Relaxed structures from a DFT study of the Σ43 (335)[1-10] symmetric tilt grain boundary in diamond-cubic Ge

They can include metastable forms and reference structures, such as a clean host or a free molecule. Learned potentials proposed many of the starting structures, and made any amorphous part.

One form of the boundary (Ge144), relaxed in r2SCAN:
144
Lattice="8.028 0 0 -2.007 13.1608 0 0 0 31.7948" pbc="T T T"
Ge 0.002 0.605 0.582
Ge 4.014 0.606 0.579
Ge -0.002 3.059 0.668
Ge 4.015 3.061 0.664
Ge 0.004 10.41 1.428
Ge 4.011 10.441 1.452
Ge 0 12.856 1.678
Ge 4.016 12.896 1.703
Ge 1.992 7.094 2.023
Ge 6.025 7.084 2.236
Ge 2.008 9.518 2.563
Ge 6.02 9.521 2.561
Ge 0.008 3.685 3.024
Ge 4.004 3.658 3.03
Ge 0.06 6.127 3.141
Ge 3.944 6.109 3.116
Ge 1.988 0.291 4.072
Ge 6.041 0.356 4.101
Ge 1.993 2.761 4.132
Ge 6.033 2.855 4.189
Ge 6.023 9.997 5.025
Ge 2.016 10.172 5.019
Ge 6.014 12.513 5.22
Ge 2.015 12.628 5.201
Ge 0.733 6.775 5.365
Ge 3.292 6.764 5.353
Ge 0.067 9.041 6.041
Ge 3.958 9.026 6.037
Ge 2.002 3.54 6.463
Ge 6.026 3.777 6.519
Ge 0.108 5.009 6.915
Ge 3.907 4.998 6.916
Ge -0.016 0.274 7.535
Ge 4.038 0.317 7.54
Ge 2 1.642 7.924
Ge 6.035 1.756 7.913
Ge 3.952 8.643 8.515
Ge 0.073 8.658 8.517
Ge 0.723 6.274 8.905
Ge 3.301 6.263 8.916
Ge 6.008 11.962 9.549
Ge 6.021 9.482 9.578
Ge 2.018 9.649 9.626
Ge 2.02 12.07 9.59
Ge 1.993 2.038 10.353
Ge 6.037 2.068 10.358
Ge -0.021 12.791 10.745
Ge 4.035 12.817 10.758
Ge 0.051 5.511 11.136
Ge 3.952 5.496 11.166
Ge 4.004 3.032 11.366
Ge 0.012 3.059 11.373
Ge 2.011 8.883 12.004
Ge 6.02 8.889 11.989
Ge 6.028 6.428 12.137
Ge 1.988 6.419 12.319
Ge 0.002 9.739 13.139
Ge 4.014 9.757 13.136
Ge -0.001 12.183 13.082
Ge 4.018 12.2 13.088
Ge 0.005 2.441 13.792
Ge 4.01 2.445 13.793
Ge 0.006 -0.001 14.108
Ge 4.011 0.003 14.104
Ge 6.05 5.791 14.537
Ge 1.98 5.792 14.665
Ge 2.004 3.342 14.923
Ge 6.025 3.353 14.893
Ge -0.003 9.14 15.514
Ge 4.019 9.139 15.506
Ge 4.036 6.685 15.595
Ge -0.022 6.695 15.746
Ge 2.007 12.555 16.476
Ge 6.019 12.556 16.479
Ge 2.006 10.1 16.562
Ge 6.023 10.102 16.566
Ge 2.01 2.719 17.349
Ge 6.017 2.751 17.325
Ge 2.005 0.265 17.601
Ge 6.021 0.305 17.575
Ge 4.029 6.067 17.921
Ge -0.004 6.076 18.133
Ge 0.001 3.64 18.459
Ge 4.013 3.643 18.46
Ge 2.017 9.503 18.927
Ge 6.013 9.476 18.921
Ge 5.961 7.034 19.038
Ge 2.077 7.051 19.013
Ge 4.028 10.4 20.03
Ge -0.02 12.805 19.998
Ge 4.033 12.869 19.969
Ge -0.012 10.306 20.086
Ge 4.005 2.988 20.916
Ge -0.002 3.164 20.923
Ge 4.006 0.533 21.099
Ge 0.007 0.648 21.117
Ge 2.729 6.397 21.251
Ge 5.288 6.386 21.262
Ge 2.063 4.135 21.935
Ge 5.954 4.12 21.939
Ge -0.005 9.383 22.416
Ge 4.019 9.621 22.36
Ge 2.114 8.163 22.813
Ge 5.913 8.152 22.812
Ge 1.983 12.843 23.437
Ge 6.037 12.887 23.432
Ge -0.014 11.404 23.81
Ge 4.021 11.519 23.821
Ge 2.069 4.518 24.412
Ge 5.948 4.503 24.415
Ge 2.72 6.897 24.814
Ge 5.298 6.886 24.803
Ge 0.013 1.198 25.447
Ge 4.001 1.091 25.488
Ge 4.003 3.511 25.523
Ge 0 3.679 25.476
Ge 4.028 11.123 26.25
Ge -0.016 11.093 26.255
Ge 6.042 0.37 26.642
Ge 1.986 0.344 26.655
Ge 5.97 7.65 27.033
Ge 2.069 7.665 27.063
Ge 2.017 10.129 27.264
Ge 6.009 10.102 27.27
Ge 0.001 4.272 27.887
Ge 4.01 4.278 27.902
Ge -0.007 6.733 28.034
Ge 4.033 6.742 28.216
Ge 2.003 0.961 28.985
Ge 6.022 0.978 28.979
Ge 2.007 3.404 29.034
Ge 6.019 3.422 29.036
Ge 2.011 10.716 29.69
Ge 6.016 10.72 29.69
Ge 8.022 0.001 30.006
Ge 2.01 13.158 30.001
Ge -0.029 7.37 30.435
Ge 4.041 7.368 30.563
Ge -0.004 9.808 30.791
Ge 4.017 9.819 30.82
Ge 2.002 4.022 31.403
Ge 6.024 4.021 31.412
Ge 1.985 6.476 31.493
Ge 6.043 6.466 31.643

One form of the boundary (Ge144), relaxed in r2SCAN:
144
Lattice="8.028 0 0 -2.007 13.1608 0 0 0 31.9942" pbc="T T T"
Ge 2.011 2.724 0.329
Ge 2.015 5.164 0.426
Ge 6.016 5.166 0.426
Ge 6.024 2.722 0.467
Ge 2.012 12.572 1.328
Ge 6.02 12.556 1.322
Ge 0.026 1.852 1.515
Ge 3.994 1.879 1.534
Ge 0.006 9.214 2.159
Ge 4.011 9.185 2.167
Ge 0.005 11.668 2.436
Ge 4.013 11.635 2.451
Ge 2.007 5.773 2.744
Ge 6.018 5.817 2.729
Ge 1.993 8.179 3.149
Ge 6.037 8.209 3.154
Ge -0.005 2.541 3.877
Ge 4.025 2.603 3.902
Ge -0.019 4.962 3.855
Ge 4.029 5.052 3.935
Ge 0.009 12.479 4.784
Ge 4.015 12.306 4.86
Ge 6.017 1.635 4.955
Ge 2.016 1.757 4.963
Ge 1.937 7.821 5.581
Ge 6.09 7.837 5.584
Ge -0.005 6.31 5.892
Ge 4.018 6.507 5.965
Ge 1.956 11.887 6.183
Ge 6.082 11.912 6.187
Ge -1.272 9.69 7.006
Ge 1.275 9.674 7.005
Ge 2.027 1.93 7.41
Ge 6.01 1.885 7.407
Ge 4 0.538 7.923
Ge 0.023 0.574 7.929
Ge -0.007 5.366 8.163
Ge 4.02 5.489 8.204
Ge 6.002 4.037 8.655
Ge 2.025 4.069 8.667
Ge 1.895 8.851 9.222
Ge 6.129 8.864 9.22
Ge -0.009 7.333 9.642
Ge 4.018 7.572 9.6
Ge 1.95 13.044 10.307
Ge -1.946 13.058 10.308
Ge -1.283 10.705 10.724
Ge 1.28 10.697 10.722
Ge 6.014 3.305 11.069
Ge 2.013 3.415 11.099
Ge 6.018 0.808 11.352
Ge 2.014 0.97 11.375
Ge -0.017 6.69 12.01
Ge 4.029 6.782 11.966
Ge -0.021 4.24 12.221
Ge 4.034 4.297 12.197
Ge 1.938 10.077 12.994
Ge 6.089 10.098 13.002
Ge 1.996 7.612 13.072
Ge 6.03 7.64 13.095
Ge 2.011 0.325 13.778
Ge 6.018 0.327 13.778
Ge 4.008 11.044 13.937
Ge 0.005 11.05 14.139
Ge -0.003 3.65 14.634
Ge 4.016 3.677 14.62
Ge 0.005 1.209 14.903
Ge 4.009 1.223 14.902
Ge 2.008 7.011 15.423
Ge 6.018 7.011 15.444
Ge 2.004 4.567 15.74
Ge 6.022 4.561 15.742
Ge 4.01 10.437 16.326
Ge 0.005 7.995 16.423
Ge 4.006 7.997 16.423
Ge -0.003 10.439 16.464
Ge 0.001 0.604 17.32
Ge 4.009 0.589 17.325
Ge 2.027 11.281 17.531
Ge 5.995 11.309 17.512
Ge 6.015 3.947 18.156
Ge 2.01 3.976 18.164
Ge 2.008 1.526 18.448
Ge 6.016 1.493 18.433
Ge 0.003 7.344 18.727
Ge 4.014 7.388 18.741
Ge 4.028 4.982 19.146
Ge -0.016 4.952 19.151
Ge 1.992 8.108 19.932
Ge 6.04 8.199 19.852
Ge 1.996 10.557 19.899
Ge 6.026 10.62 19.874
Ge 6.012 0.682 20.781
Ge 2.006 0.855 20.857
Ge 4.005 11.404 20.96
Ge 0.004 11.526 20.952
Ge -0.069 5.324 21.581
Ge 4.084 5.34 21.578
Ge 6.026 6.85 21.889
Ge 2.003 6.654 21.962
Ge -0.061 1.249 22.184
Ge 4.065 1.274 22.18
Ge 4.746 3.487 23.002
Ge 7.293 3.47 23.003
Ge 3.994 11.231 23.407
Ge 0.011 11.276 23.404
Ge 2.021 12.623 23.92
Ge 5.998 12.587 23.926
Ge 2.001 7.672 24.201
Ge 6.028 7.795 24.16
Ge 0.019 9.123 24.652
Ge 3.996 9.092 24.665
Ge -0.107 4.297 25.217
Ge 4.126 4.31 25.219
Ge 2.003 5.589 25.598
Ge 6.03 5.828 25.639
Ge 4.071 0.117 26.304
Ge 7.967 0.103 26.305
Ge 4.741 2.464 26.72
Ge 7.304 2.456 26.721
Ge 4.008 9.746 27.096
Ge 0.007 9.856 27.066
Ge 0.003 12.353 27.349
Ge 4.007 12.191 27.372
Ge 1.992 6.379 27.963
Ge 6.038 6.471 28.008
Ge 1.987 8.864 28.194
Ge 6.042 8.921 28.219
Ge -0.068 3.062 28.999
Ge 4.083 3.084 28.991
Ge -0.009 5.521 29.092
Ge 4.025 5.549 29.069
Ge 0.003 12.834 29.775
Ge 4.01 12.836 29.775
Ge 2.013 2.117 29.934
Ge 6.016 2.111 30.136
Ge 2.005 9.484 30.617
Ge 6.024 9.511 30.631
Ge 2.012 11.937 30.899
Ge 6.016 11.952 30.9
Ge 0.003 6.15 31.441
Ge 4.013 6.149 31.42
Ge -0.001 8.6 31.739
Ge 4.017 8.593 31.737

The cleaved cell (Ge144), relaxed in r2SCAN with forces of up to 0.16 eV/Å left:
144
Lattice="8.028 0 0 -2.007 13.1608 0 0 0 44.7948" pbc="T T F"
Ge 3.907 8.748 6.875
Ge 1.96 0.25 7.201
Ge 0.654 5.983 7.289
Ge 0.029 8.283 7.76
Ge 3.05 6.685 7.852
Ge 5.931 9.426 8.239
Ge 1.989 9.606 8.281
Ge 6.096 11.933 8.299
Ge 1.86 12.071 8.327
Ge 6.009 2.327 8.486
Ge 4.004 13.078 9.133
Ge 1.943 1.953 9.163
Ge 0.05 5.508 9.723
Ge -0.074 12.706 9.731
Ge 3.949 5.436 9.773
Ge 4.065 2.944 9.939
Ge -0.122 3.028 9.956
Ge 1.99 8.888 10.7
Ge 5.981 8.864 10.673
Ge 6.018 6.397 10.764
Ge 1.977 6.42 10.937
Ge 4.007 12.276 11.529
Ge -0.027 9.693 11.831
Ge 3.999 9.83 11.76
Ge -0.013 12.126 12.066
Ge -0.004 2.475 12.408
Ge 3.996 2.474 12.409
Ge 4.08 0.043 12.754
Ge 7.949 0.049 12.761
Ge 6.057 5.795 13.176
Ge 1.997 5.799 13.299
Ge 1.999 3.356 13.549
Ge 6.016 3.36 13.53
Ge 4.014 9.184 14.133
Ge 4.047 6.725 14.209
Ge -0.007 9.132 14.213
Ge -0.008 6.691 14.386
Ge 2.032 12.568 15.132
Ge 5.989 12.571 15.137
Ge 2.014 10.122 15.212
Ge 6.013 10.123 15.215
Ge 2.01 2.746 15.978
Ge 6.012 2.775 15.969
Ge 2.007 0.296 16.206
Ge 6.021 0.336 16.246
Ge 4.033 6.107 16.544
Ge 0.011 6.083 16.777
Ge 0.004 3.654 17.094
Ge 4.013 3.678 17.088
Ge 2.024 9.524 17.573
Ge 6.015 9.493 17.566
Ge 2.083 7.077 17.652
Ge 5.979 7.057 17.663
Ge 0.001 12.832 18.616
Ge 4.055 12.883 18.627
Ge -0.003 10.336 18.714
Ge 4.039 10.415 18.672
Ge 4.024 3.014 19.548
Ge 0.012 3.191 19.56
Ge 4.027 0.561 19.718
Ge 0.035 0.679 19.741
Ge 2.748 6.423 19.887
Ge 5.315 6.416 19.894
Ge 2.082 4.158 20.564
Ge 5.976 4.151 20.567
Ge 0.004 9.409 21.038
Ge 4.026 9.637 20.998
Ge 2.119 8.183 21.449
Ge 5.93 8.181 21.451
Ge 6.055 12.91 22.049
Ge 2 12.87 22.056
Ge 0.005 11.435 22.423
Ge 4.034 11.551 22.436
Ge 2.092 4.548 23.038
Ge 5.974 4.54 23.038
Ge 5.329 6.914 23.449
Ge 2.739 6.922 23.454
Ge 4.048 1.125 24.094
Ge 0.056 1.232 24.051
Ge 4.03 3.54 24.134
Ge 0.019 3.707 24.088
Ge 0.008 11.124 24.859
Ge 4.051 11.148 24.855
Ge 2.031 0.377 25.244
Ge 6.086 0.403 25.238
Ge 2.08 7.695 25.706
Ge 5.992 7.676 25.691
Ge 6.029 10.126 25.866
Ge 2.032 10.161 25.863
Ge 0.012 4.297 26.5
Ge 4.023 4.312 26.509
Ge 0.013 6.748 26.689
Ge 4.038 6.77 26.865
Ge 2.026 1 27.566
Ge 6.046 1.018 27.571
Ge 2.019 3.435 27.633
Ge 6.023 3.456 27.646
Ge 6.027 10.748 28.275
Ge 2.022 10.751 28.286
Ge 0.021 0.031 28.568
Ge 4.035 0.038 28.569
Ge -0.015 7.381 29.108
Ge 4.035 7.388 29.228
Ge 0.002 9.821 29.349
Ge 4.025 9.835 29.395
Ge 2.003 4.044 30.007
Ge 6.018 4.062 30.025
Ge 1.987 6.482 30.204
Ge 6.034 6.495 30.326
Ge 0.041 0.639 30.927
Ge 4.05 0.651 30.935
Ge -0.008 3.092 31.051
Ge 4.01 3.107 31.069
Ge 0.008 10.426 31.758
Ge 4.026 10.44 31.805
Ge 0.042 12.863 31.985
Ge 4.057 12.888 31.982
Ge 1.974 7.098 32.566
Ge 6.006 7.12 32.748
Ge 2.002 9.539 32.904
Ge 6.035 9.575 32.941
Ge 0.009 3.699 33.417
Ge 3.98 3.71 33.453
Ge 0.019 6.148 33.717
Ge 3.924 6.176 33.723
Ge 6.087 0.329 34.344
Ge 2.04 0.291 34.361
Ge 1.979 2.749 34.515
Ge 6.013 2.808 34.496
Ge 6.118 10.077 35.42
Ge 1.898 10.158 35.37
Ge 2.1 12.661 35.508
Ge 6.059 12.679 35.615
Ge 3.946 8.94 35.931
Ge 0.627 6.933 36.024
Ge 3.18 6.562 36.107
Ge -0.088 4.738 36.824
Ge 0.033 9.266 36.832
Ge 5.728 3.68 36.865
Ge 1.743 3.103 36.954
Ge 6.331 1.393 37.587
Ge 0.68 0.784 37.818
Ge 4.181 0.171 37.92
Ge 3.623 4.704 37.859

The cleaved cell (Ge144), relaxed in r2SCAN with forces of up to 0.19 eV/Å left:
144
Lattice="8.028 0 0 -2.007 13.1608 0 0 0 44.7948" pbc="T T F"
Ge 3.952 8.69 6.864
Ge 6.057 0.278 7.284
Ge 0.635 6.101 7.448
Ge 3.064 6.689 7.933
Ge 0.056 8.422 7.869
Ge 5.874 9.443 8.316
Ge 2.113 9.643 8.296
Ge 2.073 12.102 8.341
Ge 5.89 11.947 8.408
Ge 1.964 2.317 8.558
Ge -0.054 13.087 9.239
Ge 6.035 1.966 9.268
Ge 0.024 5.483 9.826
Ge 3.964 12.71 9.794
Ge 4 5.459 9.855
Ge 3.892 2.97 10.008
Ge 0.102 3.001 10.063
Ge 1.993 8.88 10.73
Ge 6.005 8.886 10.754
Ge 6.038 6.429 10.867
Ge 1.988 6.394 11.001
Ge 0.006 12.27 11.62
Ge -0.001 9.816 11.814
Ge 4 9.715 11.91
Ge 4.027 12.149 12.129
Ge 0.017 2.474 12.508
Ge 4.025 2.487 12.481
Ge 0.09 0.045 12.846
Ge 3.953 0.055 12.831
Ge 6.071 5.808 13.267
Ge 2.009 5.804 13.375
Ge 2.023 3.358 13.642
Ge 6.039 3.375 13.605
Ge 0.011 9.195 14.2
Ge 4.059 6.689 14.328
Ge 4.025 9.133 14.289
Ge 0.01 6.742 14.43
Ge 1.997 12.579 15.209
Ge 6.059 12.576 15.219
Ge 2.012 10.131 15.288
Ge 6.046 10.129 15.283
Ge 6.031 2.785 16.038
Ge 2.028 2.749 16.076
Ge 6.038 0.34 16.264
Ge 2.024 0.302 16.35
Ge 4.046 6.092 16.657
Ge 0.026 6.111 16.827
Ge 0.02 3.676 17.163
Ge 4.033 3.668 17.185
Ge 6.037 9.5 17.638
Ge 2.093 7.084 17.735
Ge 5.999 7.065 17.742
Ge 2.033 9.532 17.651
Ge 4.055 10.425 18.736
Ge 0.017 12.837 18.738
Ge 4.071 12.893 18.666
Ge 0.012 10.341 18.804
Ge 4.043 3.014 19.641
Ge 0.032 3.206 19.632
Ge 4.056 0.562 19.803
Ge 0.039 0.691 19.818
Ge 2.762 6.429 19.969
Ge 5.332 6.425 19.974
Ge 2.1 4.163 20.648
Ge 5.996 4.161 20.645
Ge 0.02 9.413 21.126
Ge 4.043 9.648 21.067
Ge 2.138 8.191 21.529
Ge 5.945 8.19 21.53
Ge -1.965 12.92 22.128
Ge 2.018 12.874 22.14
Ge 0.016 11.445 22.502
Ge 4.05 11.553 22.517
Ge 5.995 4.548 23.116
Ge 2.112 4.558 23.118
Ge 2.76 6.931 23.534
Ge 5.347 6.922 23.528
Ge 0.068 1.238 24.131
Ge 4.055 1.131 24.176
Ge 4.05 3.547 24.211
Ge 0.04 3.713 24.165
Ge 0.021 11.131 24.941
Ge 4.067 11.151 24.936
Ge 2.039 0.383 25.333
Ge 6.094 0.408 25.311
Ge 2.103 7.703 25.785
Ge 6.013 7.681 25.771
Ge 2.047 10.167 25.943
Ge 6.045 10.131 25.951
Ge 0.036 4.302 26.574
Ge 4.046 4.319 26.586
Ge 0.037 6.752 26.763
Ge 4.059 6.776 26.948
Ge 6.045 1.024 27.639
Ge 2.025 1.004 27.659
Ge 2.041 3.441 27.709
Ge 6.048 3.462 27.717
Ge 2.038 10.755 28.365
Ge 6.04 10.75 28.364
Ge 0.005 0.034 28.649
Ge 4.042 0.04 28.646
Ge 0.016 7.387 29.178
Ge 4.063 7.392 29.313
Ge 0.024 9.824 29.433
Ge 4.037 9.838 29.484
Ge 2.04 4.053 30.08
Ge 6.06 4.068 30.094
Ge 2.014 6.493 30.289
Ge 6.075 6.5 30.398
Ge -0.003 0.637 31.008
Ge 4.044 0.655 31.01
Ge 0.033 3.089 31.117
Ge 4.05 3.11 31.126
Ge 0.032 10.433 31.844
Ge 4.032 10.444 31.897
Ge 0.009 12.873 32.016
Ge 4.018 12.885 32.112
Ge 2.016 7.112 32.654
Ge 6.077 7.13 32.816
Ge 2.021 9.554 33.026
Ge 6.055 9.579 33.008
Ge 0.025 3.717 33.474
Ge 4.041 3.727 33.498
Ge 0.081 6.145 33.811
Ge 3.995 6.186 33.758
Ge 1.975 0.302 34.37
Ge 5.956 0.343 34.496
Ge 2.025 2.766 34.523
Ge 6.055 2.809 34.566
Ge 6.148 10.037 35.495
Ge 1.874 10.175 35.521
Ge 5.993 12.636 35.626
Ge 1.903 12.714 35.682
Ge 3.959 8.966 35.998
Ge 0.801 6.746 36.136
Ge 3.381 6.548 36.164
Ge 0.058 9.123 36.938
Ge 2.301 3.084 36.99
Ge 6.145 3.272 37.009
Ge 0.269 4.468 36.989
Ge 1.003 0.773 37.678
Ge 6.639 0.865 37.821
Ge 3.426 0.703 37.93
Ge 4.114 4.667 37.884
